Relaxed point defects in Cd3Te2Se (Cc)

Each is one defect in a periodic cell, named by the atoms that it adds and removes. Nearby atoms may have rearranged, and its site needn't be the most stable one. Unless it was free, the lattice is the bulk crystal's, which may come from another functional.

Sb in place of one Cd atom (Cd23SbSe8Te16, charge +3), relaxed in r2SCAN+rVV10:
48
Lattice="-6.495 6.7655 7.3554 -6.495 -6.7655 7.3554 9.12 6.7655 7.3646" pbc="T T T"
Cd -1.222 -1.115 3.61
Sb -1.286 3.309 3.79
Se -2.491 1.151 4.618
Te 1.354 3.437 4.662
Cd -6.452 -5.851 7.344
Cd -2.559 1.073 7.446
Cd -2.548 -3.249 7.462
Cd -6.319 -1.002 7.49
Cd -6.527 3.512 7.504
Cd 5.32 5.606 7.458
Cd 1.234 3.509 7.606
Cd -2.417 5.583 7.618
Se -3.827 -1.09 8.297
Te 3.928 3.334 8.306
Se 7.815 5.672 8.347
Te 0.066 1.114 8.375
Te -3.868 3.342 8.378
Se 0.075 5.713 8.392
Cd -3.859 -0.897 10.928
Cd -7.549 1.257 11.101
Cd 3.859 3.243 11.102
Cd 0.024 5.769 11.064
Cd -3.742 7.773 11.065
Cd -0.005 10.003 11.14
Cd 0.126 1.089 11.196
Cd -3.823 3.269 11.202
Cd 3.961 7.921 11.156
Te -1.296 -1.195 12.016
Te -9.025 -1.126 12.034
Te -9.097 3.423 12.009
Se -1.285 7.863 12.014
Se -5.118 1.105 12.052
Se 2.649 1.093 12.066
Te -1.158 3.422 12.091
Te -5.149 5.601 12.055
Te 2.673 5.601 12.067
Te 2.65 10.194 12.068
Cd -5.173 1.043 14.715
Cd -1.326 7.798 14.659
Cd -1.461 3.494 14.87
Cd -5.036 5.614 14.865
Te -10.325 1.151 15.631
Te -2.541 1.092 15.73
Te -6.416 3.339 15.705
Te 1.351 3.362 15.736
Se -2.535 5.71 15.733
Te 1.301 7.926 15.702
Cd -2.701 5.724 18.356

Sb in place of one Cd atom (Cd47SbSe16Te32, charge +1), relaxed in r2SCAN+rVV10:
96
Lattice="5.1825 0 -14.7155 -15.615 0 -0.0092 -7.8075 13.5311 -0.0046" pbc="T T T"
Cd 1.251 3.454 -14.653
Cd -10.25 5.639 -14.656
Cd -6.503 3.596 -14.628
Cd -2.457 5.613 -14.59
Cd -10.462 10.244 -14.611
Cd -2.659 10.236 -14.573
Cd -14.205 12.352 -14.615
Cd -6.466 12.381 -14.603
Te -0.006 1.137 -13.71
Te -7.725 1.184 -13.673
Te -11.629 3.268 -13.74
Te -3.873 3.324 -13.723
Se 0.062 5.646 -13.74
Se -7.79 5.697 -13.703
Te -11.701 7.86 -13.738
Te -3.89 7.869 -13.717
Te -15.606 10.091 -13.726
Te -7.803 10.076 -13.73
Se -11.708 12.425 -13.736
Se -3.994 12.325 -13.535
Cd -0.012 5.733 -11.079
Cd -11.73 12.485 -11.072
Cd -7.811 5.758 -11.036
Cd 0.087 1.127 -10.893
Cd -11.723 3.208 -10.859
Cd -3.948 3.247 -10.914
Cd -11.586 7.899 -10.928
Cd -3.773 7.863 -10.906
Cd -15.641 9.999 -10.919
Cd -7.852 10.007 -10.926
Cd -7.697 1.124 -10.807
Cd -3.952 12.458 -10.849
Te -1.283 3.434 -10.065
Te -12.982 5.603 -10.113
Te -12.982 10.179 -10.055
Te -9.099 12.37 -10.061
Se -5.173 1.064 -10.047
Se 2.592 1.079 -10.008
Te -9.069 3.437 -10.034
Te -5.19 5.604 -10.027
Se -9.094 7.846 -10.035
Se -1.269 7.83 -10.046
Te -5.204 10.112 -10.009
Te -16.89 12.362 -10.025
Cd -5.233 1.02 -7.382
Cd -16.917 7.792 -7.392
Cd -9.116 7.795 -7.374
Cd -13.021 1.021 -7.344
Cd -1.34 3.535 -7.262
Cd -12.863 5.671 -7.295
Cd -8.991 12.383 -7.25
Cd -9.141 3.518 -7.218
Cd -5.094 5.635 -7.215
Cd -5.233 10.243 -7.212
Cd -13.036 10.283 -7.248
Cd -16.791 12.391 -7.207
Te -14.269 3.381 -6.47
Te -10.384 1.145 -6.363
Te -2.582 1.148 -6.436
Te -6.475 3.333 -6.366
Se -10.383 5.69 -6.365
Se -2.58 5.694 -6.373
Te -14.282 7.913 -6.387
Te -18.181 10.098 -6.371
Te -10.378 10.105 -6.369
Se -14.282 12.445 -6.36
Se -6.482 12.429 -6.391
Te -6.499 7.9 -6.334
Cd -14.267 3.39 -3.692
Cd -10.399 5.765 -3.704
Cd -2.62 5.773 -3.721
Cd -14.314 12.517 -3.701
Cd -6.506 12.505 -3.745
Cd -10.282 1.138 -3.555
Cd -2.519 1.148 -3.643
Cd -6.542 3.264 -3.562
Cd -14.176 7.935 -3.575
Cd -18.241 10.027 -3.568
Cd -10.426 10.029 -3.568
Cd -6.392 7.922 -3.53
Se 0.054 1.196 -2.928
Se -7.776 1.089 -2.687
Te -11.656 3.444 -2.701
Te -3.858 3.441 -2.723
Te -7.775 5.63 -2.677
Te -15.597 5.656 -2.725
Se -11.677 7.861 -2.693
Se -3.878 7.866 -2.683
Te -15.579 10.21 -2.697
Te -7.775 10.234 -2.662
Te -19.505 12.399 -2.698
Te -11.667 12.404 -2.69
Sb -15.605 0.854 -0.105
Cd -7.826 1.003 -0.036
Cd -19.516 7.781 -0.039
Cd -11.7 7.793 -0.039

Sb in place of one Cd atom (Cd47SbSe16Te32, atomic moments summing to 0.5 μB), relaxed in r2SCAN+rVV10:
96
Lattice="5.1825 0 -14.7155 -15.615 0 -0.0092 -7.8075 13.5311 -0.0046" pbc="T T T"
Cd 1.408 3.513 -14.568
Cd -6.522 3.617 -14.605
Cd -2.444 5.613 -14.588
Cd -10.443 10.227 -14.606
Cd -2.656 10.249 -14.577
Cd -14.151 12.374 -14.59
Cd -6.482 12.421 -14.586
Cd -10.369 5.518 -14.539
Te -11.56 3.108 -13.81
Te -7.638 1.181 -13.651
Te 0.003 1.197 -13.725
Te -3.876 3.339 -13.725
Se -7.831 5.712 -13.707
Se 0.058 5.659 -13.733
Te -11.7 7.876 -13.735
Te -3.883 7.859 -13.732
Te -15.596 10.111 -13.735
Te -7.788 10.084 -13.729
Se -11.649 12.42 -13.728
Se -4.028 12.281 -13.545
Cd -0.006 5.748 -11.08
Cd -11.731 12.503 -11.066
Cd -11.756 3.269 -11.041
Cd -7.829 5.741 -11.042
Cd 0.101 1.14 -10.914
Cd -3.95 3.256 -10.918
Cd -11.605 7.91 -10.928
Cd -3.78 7.874 -10.926
Cd -15.651 10.016 -10.931
Cd -7.854 10.011 -10.926
Cd -3.974 12.512 -10.889
Cd -7.714 1.15 -10.809
Te -1.284 3.444 -10.061
Te -12.988 5.62 -10.089
Te -9.095 12.383 -10.062
Se -5.182 1.078 -10.037
Se 2.601 1.137 -10.019
Te -9.118 3.444 -10.038
Te -5.198 5.616 -10.033
Se -9.103 7.85 -10.036
Se -1.278 7.845 -10.047
Te -5.195 10.136 -10.032
Te -12.993 10.2 -10.047
Te -16.91 12.377 -10.038
Cd -5.236 1.027 -7.375
Cd -13.027 1.051 -7.371
Cd -16.919 7.792 -7.395
Cd -9.125 7.799 -7.375
Cd -1.343 3.534 -7.256
Cd -12.873 5.674 -7.289
Cd -8.994 12.394 -7.253
Cd -9.148 3.525 -7.237
Cd -5.092 5.633 -7.223
Cd -5.227 10.233 -7.24
Cd -13.049 10.286 -7.241
Cd -16.804 12.4 -7.222
Te -10.393 1.153 -6.362
Te -2.592 1.151 -6.418
Te -6.484 3.339 -6.364
Te -14.278 3.392 -6.439
Se -10.389 5.695 -6.357
Se -2.583 5.697 -6.364
Te -14.291 7.918 -6.369
Te -18.182 10.099 -6.37
Te -10.385 10.114 -6.367
Se -6.467 12.426 -6.442
Se -14.296 12.453 -6.356
Te -6.501 7.9 -6.343
Cd -6.493 12.482 -3.796
Cd -10.408 5.758 -3.695
Cd -2.61 5.752 -3.702
Cd -14.319 12.521 -3.692
Cd -2.532 1.162 -3.613
Cd -6.523 3.263 -3.555
Cd -14.302 3.402 -3.648
Cd -14.192 7.91 -3.553
Cd -18.244 10.026 -3.563
Cd -10.43 10.024 -3.561
Cd -10.293 1.136 -3.55
Cd -6.39 7.911 -3.533
Se 0.061 1.158 -2.999
Se -7.783 1.096 -2.685
Te -11.67 3.443 -2.688
Te -3.866 3.446 -2.676
Te -7.779 5.622 -2.681
Te -15.609 5.662 -2.656
Se -11.683 7.859 -2.684
Se -3.878 7.859 -2.678
Te -15.579 10.208 -2.697
Te -7.773 10.22 -2.677
Te -19.507 12.391 -2.687
Te -11.674 12.401 -2.682
Sb -15.263 0.323 -0.337
Cd -7.809 1.026 -0.024
Cd -19.515 7.789 -0.021
Cd -11.704 7.782 -0.021

Sb in place of one Cd atom (Cd47SbSe16Te32, charge +2, atomic moments summing to 0.7 μB), relaxed in r2SCAN+rVV10:
96
Lattice="5.1825 0 -14.7155 -15.615 0 -0.0092 -7.8075 13.5311 -0.0046" pbc="T T T"
Cd -6.501 3.634 -14.665
Cd -10.233 5.714 -14.662
Cd -14.185 12.298 -14.654
Cd 1.185 3.479 -14.644
Cd -2.49 5.624 -14.592
Cd -2.612 10.214 -14.619
Cd -10.458 10.269 -14.611
Cd -6.493 12.407 -14.623
Te -0.015 1.145 -13.694
Te -7.743 1.17 -13.727
Te -3.892 3.318 -13.714
Te -11.677 3.358 -13.69
Se -7.785 5.711 -13.704
Se 0.028 5.665 -13.719
Te -11.712 7.891 -13.722
Te -3.896 7.901 -13.711
Te -15.592 10.079 -13.714
Te -7.791 10.098 -13.723
Se -11.714 12.443 -13.728
Se -3.921 12.424 -13.651
Cd -0.021 5.734 -11.054
Cd -11.727 12.485 -11.063
Cd -7.805 5.771 -11.034
Cd 0.076 1.128 -10.879
Cd -3.941 3.262 -10.904
Cd -11.586 7.898 -10.905
Cd -3.775 7.882 -10.897
Cd -15.631 9.989 -10.904
Cd -7.854 10.019 -10.914
Cd -3.913 12.502 -10.887
Cd -7.694 1.13 -10.819
Cd -11.724 3.217 -10.782
Se -5.172 1.074 -10.055
Te -12.994 5.607 -10.074
Se 2.587 1.077 -10.005
Te -9.052 3.441 -10.043
Te -1.282 3.433 -10.043
Te -5.185 5.619 -10.034
Se -1.273 7.835 -10.038
Se -9.088 7.854 -10.037
Te -12.978 10.181 -10.049
Te -5.188 10.166 -10.046
Te -16.872 12.368 -10.04
Te -9.104 12.375 -10.043
Cd -5.222 1.021 -7.381
Cd -16.92 7.789 -7.387
Cd -9.114 7.791 -7.377
Cd -13.018 1.018 -7.336
Cd -9.126 3.515 -7.221
Cd -1.348 3.527 -7.242
Cd -12.881 5.638 -7.245
Cd -5.091 5.635 -7.224
Cd -13.04 10.279 -7.245
Cd -5.23 10.267 -7.228
Cd -16.789 12.393 -7.213
Cd -8.999 12.38 -7.235
Te -10.379 1.147 -6.377
Te -2.571 1.145 -6.389
Te -14.295 3.34 -6.401
Te -6.463 3.334 -6.371
Se -10.382 5.682 -6.379
Se -2.583 5.692 -6.373
Te -14.286 7.905 -6.391
Te -6.487 7.912 -6.365
Te -18.181 10.102 -6.387
Te -10.382 10.097 -6.378
Se -14.28 12.447 -6.372
Se -6.492 12.441 -6.368
Cd -10.394 5.771 -3.726
Cd -2.629 5.771 -3.731
Cd -6.483 12.436 -3.726
Cd -14.332 12.508 -3.718
Cd -10.262 1.135 -3.574
Cd -2.571 1.138 -3.596
Cd -6.547 3.26 -3.572
Cd -14.286 3.365 -3.616
Cd -14.176 7.931 -3.588
Cd -6.382 7.89 -3.562
Cd -18.23 10.006 -3.589
Cd -10.445 10.009 -3.589
Se 0.029 1.123 -2.755
Se -7.768 1.085 -2.689
Te -11.649 3.436 -2.722
Te -3.866 3.451 -2.707
Te -7.781 5.622 -2.679
Te -15.609 5.651 -2.721
Se -11.684 7.847 -2.696
Se -3.881 7.861 -2.688
Te -15.579 10.198 -2.695
Te -7.79 10.19 -2.69
Te -19.482 12.394 -2.722
Te -11.686 12.376 -2.697
Cd -19.518 7.767 -0.05
Sb -15.619 0.996 -0.031
Cd -7.828 1.012 -0.041
Cd -11.7 7.812 -0.047

Sb in place of one Cd atom (Cd23SbSe8Te16, charge +2, atomic moments summing to 0.7 μB), relaxed in HSE06:
48
Lattice="-6.495 6.7655 7.3554 -6.495 -6.7655 7.3554 9.12 6.7655 7.3646" pbc="T T T"
Cd -1.29 -1.004 3.83
Cd -1.294 3.226 3.932
Se -2.598 1.094 4.712
Te 1.365 3.464 4.684
Cd -2.582 -3.149 7.427
Cd -6.298 -1.047 7.426
Cd -2.57 1.057 7.386
Cd -2.454 5.551 7.427
Cd -6.488 3.454 7.465
Cd 1.288 3.535 7.498
Cd 5.251 5.666 7.469
Te 0.077 1.15 8.347
Te 3.964 3.34 8.346
Se 0.019 5.7 8.343
Se -3.846 -1.057 8.373
Te -3.859 3.349 8.382
Se 7.841 5.694 8.42
Cd -3.875 -0.991 11.041
Cd -0.025 5.759 10.998
Cd 0.059 1.149 11.135
Cd 3.935 3.377 11.13
Cd -7.611 1.123 11.156
Cd -3.898 3.256 11.186
Cd 4.014 7.931 11.202
Cd -0.04 10.031 11.16
Cd -3.79 7.914 11.288
Te -9.049 -1.134 11.985
Te -1.245 -1.133 12.04
Se 2.659 1.129 11.997
Te -9.037 3.397 12
Te -1.232 3.448 12.032
Te 2.611 5.65 12.019
Se -1.263 7.859 12.026
Te 2.619 10.212 12.045
Se -5.136 1.097 12.051
Te -5.141 5.615 12.052
Cd -5.199 1.04 14.709
Sb 2.63 1.004 14.708
Cd -1.301 7.786 14.689
Cd -1.373 3.477 14.806
Cd -5.058 5.615 14.868
Te -10.325 1.164 15.72
Te -6.467 3.334 15.717
Te 1.398 3.342 15.74
Se -2.531 5.672 15.721
Te 1.331 7.894 15.718
Te -2.571 1.156 15.754
Cd -2.558 5.679 18.372

Sb in place of one Cd atom (Cd23SbSe8Te16, charge +1), relaxed in HSE06:
48
Lattice="-6.495 6.7655 7.3554 -6.495 -6.7655 7.3554 9.12 6.7655 7.3646" pbc="T T T"
Cd -1.336 -1.041 3.883
Cd -1.3 3.234 3.88
Se -2.611 1.11 4.708
Te 1.359 3.468 4.673
Cd -6.321 -1.139 7.441
Cd -2.628 1.074 7.373
Cd -2.578 -3.186 7.5
Cd -6.554 3.501 7.527
Cd 1.273 3.526 7.485
Cd -2.468 5.615 7.463
Cd 5.272 5.674 7.468
Te 0.034 1.144 8.28
Te 3.966 3.346 8.274
Se -3.854 -1.06 8.378
Te -3.883 3.38 8.377
Se 0.029 5.698 8.35
Se 7.747 5.635 8.549
Cd -3.874 -0.982 11.049
Cd -0.005 5.763 11.013
Cd 0.108 1.172 11.064
Cd 3.949 3.393 11.051
Cd -7.642 1.109 11.172
Cd -3.912 3.274 11.182
Cd 3.993 7.971 11.217
Cd -0.022 10.058 11.191
Cd -3.76 7.919 11.3
Se 2.663 1.202 11.8
Te -9.074 -1.154 12.007
Te -1.234 -1.085 12.026
Te -1.235 3.44 12.007
Te 2.634 5.657 12.018
Se -1.232 7.869 12.049
Se -5.149 1.107 12.056
Te -9.065 3.366 12.069
Te -5.154 5.63 12.058
Te 2.633 10.264 12.083
Sb 2.663 0.855 14.641
Cd -5.205 1.052 14.718
Cd -1.264 7.773 14.714
Cd -1.306 3.439 14.791
Cd -5.02 5.627 14.866
Te 1.44 3.229 15.708
Te -6.434 3.362 15.741
Se -2.49 5.635 15.692
Te 1.367 7.858 15.729
Te -10.299 1.18 15.801
Te -2.577 1.158 15.759
Cd -2.586 5.757 18.347

Sb in place of one Cd atom (Cd23SbSe8Te16, atomic moments summing to 0.5 μB), loosely relaxed in HSE06:
48
Lattice="-6.495 6.7655 7.3554 -6.495 -6.7655 7.3554 9.12 6.7655 7.3646" pbc="T T T"
Cd -1.348 3.304 3.712
Cd -1.373 -0.988 3.842
Se -2.608 1.169 4.711
Te 1.307 3.469 4.678
Sb -6.136 -6.378 7.064
Cd -2.664 1.086 7.372
Cd -2.613 -3.156 7.524
Cd -6.548 3.54 7.517
Cd 1.277 3.502 7.484
Cd -2.412 5.638 7.496
Cd 5.246 5.704 7.489
Cd -6.447 -1.245 7.554
Te 0.003 1.141 8.306
Te 3.954 3.36 8.313
Se -3.907 -1.035 8.382
Te -3.874 3.411 8.384
Se 0.088 5.693 8.37
Se 7.711 5.611 8.529
Cd 0.001 5.763 11.034
Cd -3.902 -0.997 11.051
Cd 0.081 1.181 11.104
Cd 3.907 3.402 11.11
Cd -7.678 1.142 11.167
Cd -3.918 3.291 11.191
Cd 4.002 7.943 11.206
Cd -0.02 10.056 11.188
Cd -3.779 7.942 11.288
Se 2.66 1.151 11.761
Te -9.079 -1.123 12.04
Te -1.259 -1.096 12.038
Te -1.251 3.454 12.042
Se -5.169 1.119 12.052
Te -9.082 3.41 12.086
Te -5.185 5.649 12.051
Te 2.621 5.674 12.085
Se -1.244 7.878 12.064
Te 2.639 10.252 12.063
Cd -5.201 1.072 14.718
Cd -1.239 7.807 14.739
Cd -1.163 3.492 14.863
Cd -5.023 5.647 14.859
Te -2.579 1.213 15.747
Te 1.473 3.123 15.665
Te -6.444 3.385 15.736
Se -2.492 5.654 15.653
Te 1.388 7.889 15.729
Te -10.218 1.176 15.808
Cd -2.565 5.735 18.302

Sb in place of one Cd atom (Cd23SbSe8Te16, charge -1), loosely relaxed in HSE06:
48
Lattice="-6.495 6.7655 7.3554 -6.495 -6.7655 7.3554 9.12 6.7655 7.3646" pbc="T T T"
Cd -1.401 3.398 3.745
Cd -1.454 -0.966 3.891
Se -2.62 1.217 4.747
Te 1.289 3.433 4.691
Cd -6.042 4.178 7.145
Sb -6.291 -6.52 7.188
Cd -2.634 0.959 7.392
Cd 1.273 3.452 7.493
Cd -2.326 5.607 7.51
Cd 5.184 5.681 7.538
Cd -2.755 -3.276 7.567
Cd -6.569 -1.007 7.642
Te 0.02 1.086 8.337
Se -3.957 -1.085 8.405
Te -3.699 3.335 8.41
Te 3.914 3.319 8.374
Se 0.159 5.69 8.383
Te -3.79 7.798 8.482
Se 7.537 5.457 8.666
Cd -7.698 1.211 11.013
Cd -3.918 -1.02 11.073
Cd 0.104 1.132 11.144
Cd 0.029 5.749 11.052
Cd 4.039 7.806 11.125
Cd -3.925 3.275 11.206
Cd 3.852 3.276 11.188
Cd -0.05 10.036 11.162
Cd -3.791 7.894 11.309
Se 2.659 0.999 11.809
Te 2.662 10.139 11.858
Se -5.205 1.108 12.03
Te -1.239 3.428 12.034
Te -1.279 -1.132 12.069
Te -9.091 -1.02 12.05
Te -9.125 3.394 12.136
Te -5.229 5.611 12.057
Te 2.63 5.617 12.123
Se -1.248 7.859 12.071
Cd -5.235 1.106 14.696
Cd -1.089 7.881 14.765
Cd -1.135 3.533 14.867
Cd -5.001 5.616 14.858
Se -2.45 5.722 15.574
Te 1.546 8.27 15.608
Te -2.598 1.244 15.68
Te 1.458 3.329 15.73
Te -6.523 3.391 15.708
Cd -2.554 5.66 18.21

Sb in place of one Cd atom (Cd23SbSe8Te16, charge +3), loosely relaxed in HSE06:
48
Lattice="-6.495 6.7655 7.3554 -6.495 -6.7655 7.3554 9.12 6.7655 7.3646" pbc="T T T"
Cd -1.261 -0.988 3.805
Cd -1.275 3.193 3.963
Se -2.587 1.074 4.717
Te 1.378 3.451 4.686
Sb -6.475 -5.691 7.406
Cd -2.582 -3.118 7.367
Cd -6.264 -1 7.396
Cd -2.517 1.043 7.401
Cd -6.434 3.403 7.415
Cd -2.442 5.48 7.373
Cd 1.306 3.529 7.503
Cd 5.242 5.656 7.456
Se 0.007 5.69 8.325
Se 7.942 5.768 8.31
Se -3.834 -1.059 8.365
Te 0.121 1.139 8.392
Te -3.84 3.322 8.385
Te 3.974 3.328 8.384
Cd -3.868 -1.006 11.031
Cd -0.034 5.747 10.975
Cd -7.579 1.126 11.138
Cd -0.053 10.004 11.134
Cd 0.022 1.132 11.181
Cd -3.878 3.24 11.191
Cd 3.935 3.363 11.177
Cd 4.033 7.895 11.19
Cd -3.81 7.9 11.276
Te -9.022 -1.142 11.943
Te -1.245 -1.17 12.039
Se -5.118 1.083 12.039
Te -9.016 3.401 11.951
Te -5.133 5.598 12.044
Te 2.599 5.638 12.009
Se -1.283 7.84 11.998
Te 2.609 10.162 12.014
Te -1.223 3.449 12.05
Se 2.655 1.082 12.219
Cd -5.188 1.016 14.692
Cd -1.329 7.779 14.658
Cd -1.414 3.485 14.814
Cd -5.075 5.587 14.865
Te -10.379 1.14 15.635
Te -2.562 1.141 15.748
Te -6.493 3.297 15.695
Te 1.419 3.337 15.72
Se -2.551 5.682 15.744
Te 1.309 7.894 15.701
Cd -2.538 5.613 18.397

Mo in place of one Cd atom (Cd23MoSe8Te16, charge +2, atomic moments summing to 1.7 μB), loosely relaxed in r2SCAN+rVV10:
48
Lattice="-6.495 6.7655 7.3554 -6.495 -6.7655 7.3554 9.12 6.7655 7.3646" pbc="T T T"
Cd -1.247 -1.019 3.643
Cd -1.298 3.299 3.848
Se -2.54 1.089 4.613
Te 1.363 3.385 4.674
Cd -6.461 -5.767 7.333
Cd -2.584 1.095 7.27
Cd -2.598 -3.342 7.383
Mo -6.282 -1.135 7.45
Cd 1.285 3.468 7.493
Cd -6.471 3.564 7.464
Cd -2.409 5.624 7.516
Cd 5.321 5.633 7.469
Se -3.974 -1.099 8.27
Te 0.012 1.11 8.349
Se 7.832 5.694 8.348
Te -3.839 3.341 8.369
Te 3.969 3.337 8.382
Se 0.11 5.676 8.383
Cd -0.068 5.726 11.025
Cd -3.935 -1.043 11.09
Cd -0.04 10.035 11.147
Cd -7.614 1.086 11.2
Cd 0.128 1.11 11.156
Cd 3.918 3.192 11.183
Cd -3.884 3.27 11.181
Cd -3.721 7.874 11.171
Cd 4.058 7.966 11.206
Te -9.014 3.413 11.936
Te -1.291 -1.144 12.011
Se -5.126 1.098 12.048
Te -5.132 5.622 12.034
Te 2.619 10.203 12.041
Te -9.063 -1.137 12.051
Se 2.625 1.078 12.051
Te -1.213 3.401 12.066
Se -1.22 7.853 12.062
Te 2.667 5.619 12.163
Cd -5.182 1.059 14.726
Cd -1.329 7.772 14.706
Cd -5.044 5.631 14.838
Cd -1.355 3.528 14.853
Te -10.344 1.126 15.713
Te -6.467 3.366 15.702
Te 1.459 3.516 15.654
Te 1.453 7.744 15.653
Te -2.528 1.143 15.757
Se -2.544 5.687 15.761
Cd -2.582 5.742 18.426

Mo in place of one Cd atom (Cd23MoSe8Te16, atomic moments summing to 3.2 μB), loosely relaxed in r2SCAN+rVV10:
48
Lattice="-6.495 6.7655 7.3554 -6.495 -6.7655 7.3554 9.12 6.7655 7.3646" pbc="T T T"
Cd -1.312 -1.023 3.695
Cd -1.313 3.246 3.724
Se -2.575 1.097 4.671
Te 1.34 3.402 4.675
Cd -2.592 1.048 7.35
Cd -2.443 5.628 7.441
Cd -2.61 -3.286 7.472
Mo -6.169 -1.141 7.457
Cd -6.526 3.549 7.487
Cd 1.301 3.481 7.486
Cd 5.328 5.63 7.535
Te -3.848 3.359 8.341
Se 0.064 5.674 8.326
Se -3.791 -1.088 8.445
Te 0.051 1.123 8.359
Te 3.961 3.331 8.402
Se 7.835 5.686 8.398
Cd -0.088 5.736 10.979
Cd -3.872 -1.033 11.132
Cd -7.644 1.127 11.066
Cd 0.15 1.131 11.173
Cd -3.916 3.255 11.152
Cd 3.855 3.284 11.225
Cd -3.756 7.891 11.151
Cd 4.004 7.878 11.238
Cd -0.005 10.025 11.161
Te -9.036 -1.145 11.982
Se -5.163 1.093 12.038
Se 2.656 1.069 12.043
Te -9.052 3.4 12.003
Te -1.257 3.406 12.042
Te -5.158 5.622 12.03
Se -1.259 7.864 12.042
Te 2.66 10.215 12.037
Te -1.231 -1.144 12.078
Te 2.519 5.626 12.102
Cd -5.176 1.043 14.711
Cd 2.609 0.992 14.713
Cd -1.24 7.804 14.719
Cd -5.018 5.63 14.844
Cd -1.26 3.489 14.863
Te 1.46 3.388 15.617
Te 1.462 7.852 15.593
Te -10.351 1.117 15.692
Te -6.435 3.354 15.707
Se -2.507 5.68 15.703
Te -2.546 1.144 15.767
Cd -2.563 5.745 18.368

Mo in place of one Cd atom (Cd23MoSe8Te16, charge -2), loosely relaxed in r2SCAN+rVV10:
48
Lattice="-6.495 6.7655 7.3554 -6.495 -6.7655 7.3554 9.12 6.7655 7.3646" pbc="T T T"
Cd -1.279 -1.081 3.651
Mo -1.46 3.22 3.928
Se -2.477 1.099 4.646
Te 1.06 3.429 4.608
Cd -2.568 0.995 7.342
Cd 1.293 3.538 7.412
Cd -2.631 -3.255 7.508
Cd -6.385 -1.21 7.535
Cd -6.504 3.506 7.49
Cd 5.375 5.629 7.502
Cd -2.437 5.653 7.471
Te 3.95 3.345 8.347
Se -3.857 -1.079 8.38
Te 0.07 1.162 8.378
Te -3.818 3.338 8.353
Se 0.063 5.688 8.394
Se 7.885 5.699 8.351
Cd -3.926 -1.114 11.07
Cd 0.023 5.769 11.061
Cd -7.661 1.143 11.212
Cd 0.164 1.117 11.193
Cd -3.878 3.248 11.178
Cd 3.872 3.252 11.171
Cd 4.104 7.888 11.169
Cd -3.81 8.002 11.209
Cd 0.049 10.013 11.179
Te -8.976 -1.226 12.006
Te -1.248 -1.17 12.04
Se -5.126 1.075 12.036
Te -5.125 5.63 12.029
Se -1.267 7.878 12.042
Te 2.72 10.199 12.031
Se 2.668 1.08 12.079
Te -9.084 3.42 12.055
Te -1.199 3.426 12.071
Te 2.669 5.635 12.069
Cd -5.186 1.021 14.696
Cd -1.26 7.788 14.712
Cd 2.574 1.145 14.762
Cd -5.046 5.645 14.844
Cd -1.215 3.524 14.894
Te -10.362 1.133 15.725
Te -2.538 1.144 15.701
Te -6.434 3.348 15.713
Se -2.538 5.685 15.716
Te 1.376 7.895 15.732
Te 1.351 3.363 16.036
Cd -2.5 5.782 18.399

Mo in place of one Cd atom (Cd23MoSe8Te16, charge -1, atomic moments summing to 3.8 μB), relaxed in r2SCAN+rVV10:
48
Lattice="-6.495 6.7655 7.3554 -6.495 -6.7655 7.3554 9.12 6.7655 7.3646" pbc="T T T"
Cd -1.321 -1.031 3.686
Cd -1.342 3.229 3.748
Te 1.339 3.421 4.649
Se -2.581 1.08 4.68
Cd -2.559 1.036 7.347
Cd -2.58 -3.28 7.476
Cd -6.566 3.484 7.506
Cd 1.298 3.517 7.457
Cd -2.476 5.624 7.467
Cd 5.354 5.629 7.516
Mo -6.199 -1.146 7.604
Te -3.864 3.337 8.336
Se 0.037 5.677 8.333
Se -3.718 -1.089 8.384
Te 0.081 1.151 8.365
Te 3.95 3.348 8.362
Se 7.855 5.685 8.386
Cd -3.875 -1.027 11.026
Cd 0.068 5.741 11.011
Cd -7.672 1.138 11.093
Cd -3.903 3.252 11.149
Cd 0.16 1.14 11.185
Cd 3.856 3.311 11.182
Cd -3.749 7.899 11.151
Cd 4.012 7.85 11.18
Cd 0.007 10.017 11.173
Te -9.047 -1.147 12.013
Se -5.162 1.082 12.011
Se 2.67 1.089 12.047
Te -9.063 3.408 12.02
Te -1.239 3.435 12.026
Te -5.157 5.623 12.028
Se -1.244 7.839 12.025
Te 2.676 10.188 12.043
Te -1.232 -1.142 12.054
Te 2.635 5.627 12.132
Cd -5.186 1.011 14.678
Cd 2.577 1.054 14.728
Cd -1.271 7.811 14.708
Cd -5.034 5.631 14.847
Cd -1.291 3.488 14.855
Te -10.364 1.134 15.691
Te -2.562 1.13 15.712
Te -6.405 3.329 15.712
Te 1.369 3.386 15.687
Se -2.531 5.683 15.712
Te 1.362 7.856 15.67
Cd -2.573 5.742 18.385

Mo in place of one Cd atom (Cd23MoSe8Te16, charge +1, atomic moments summing to 2.5 μB), loosely relaxed in r2SCAN+rVV10:
48
Lattice="-6.495 6.7655 7.3554 -6.495 -6.7655 7.3554 9.12 6.7655 7.3646" pbc="T T T"
Cd -1.24 -1.132 3.622
Mo -1.436 3.206 3.886
Se -2.485 1.039 4.635
Te 1.181 3.457 4.568
Cd -6.498 -5.741 7.378
Cd -2.577 1.033 7.385
Cd 1.238 3.507 7.448
Cd -2.59 -3.242 7.471
Cd -6.373 -1.098 7.511
Cd -6.504 3.506 7.497
Cd -2.422 5.61 7.474
Cd 5.331 5.617 7.479
Se -3.855 -1.083 8.336
Te 3.902 3.342 8.307
Se 7.844 5.676 8.34
Te 0.062 1.129 8.354
Te -3.828 3.349 8.362
Se 0.065 5.692 8.361
Cd -3.905 -0.984 11
Cd -0.001 5.773 11.04
Cd 3.843 3.256 11.123
Cd -3.795 7.899 11.108
Cd 0.158 1.102 11.176
Cd -7.611 1.25 11.155
Cd -3.825 3.271 11.19
Cd 4.032 7.896 11.177
Cd 0.014 10.025 11.156
Te -1.28 -1.164 12.021
Te -8.933 -1.134 11.952
Se -5.123 1.119 12.04
Te -9.109 3.436 12.018
Te -5.127 5.618 12.034
Se -1.293 7.882 12.015
Te 2.685 10.198 12.049
Se 2.672 1.071 12.07
Te -1.161 3.423 12.086
Te 2.644 5.624 12.066
Cd -5.176 1.038 14.706
Cd -1.301 7.805 14.682
Cd -1.3 3.501 14.893
Cd -5.026 5.621 14.851
Te -10.328 1.134 15.65
Te -2.536 1.127 15.726
Te -6.428 3.346 15.704
Se -2.519 5.69 15.729
Te 1.332 7.926 15.715
Te 1.39 3.362 15.901
Cd -2.556 5.736 18.389
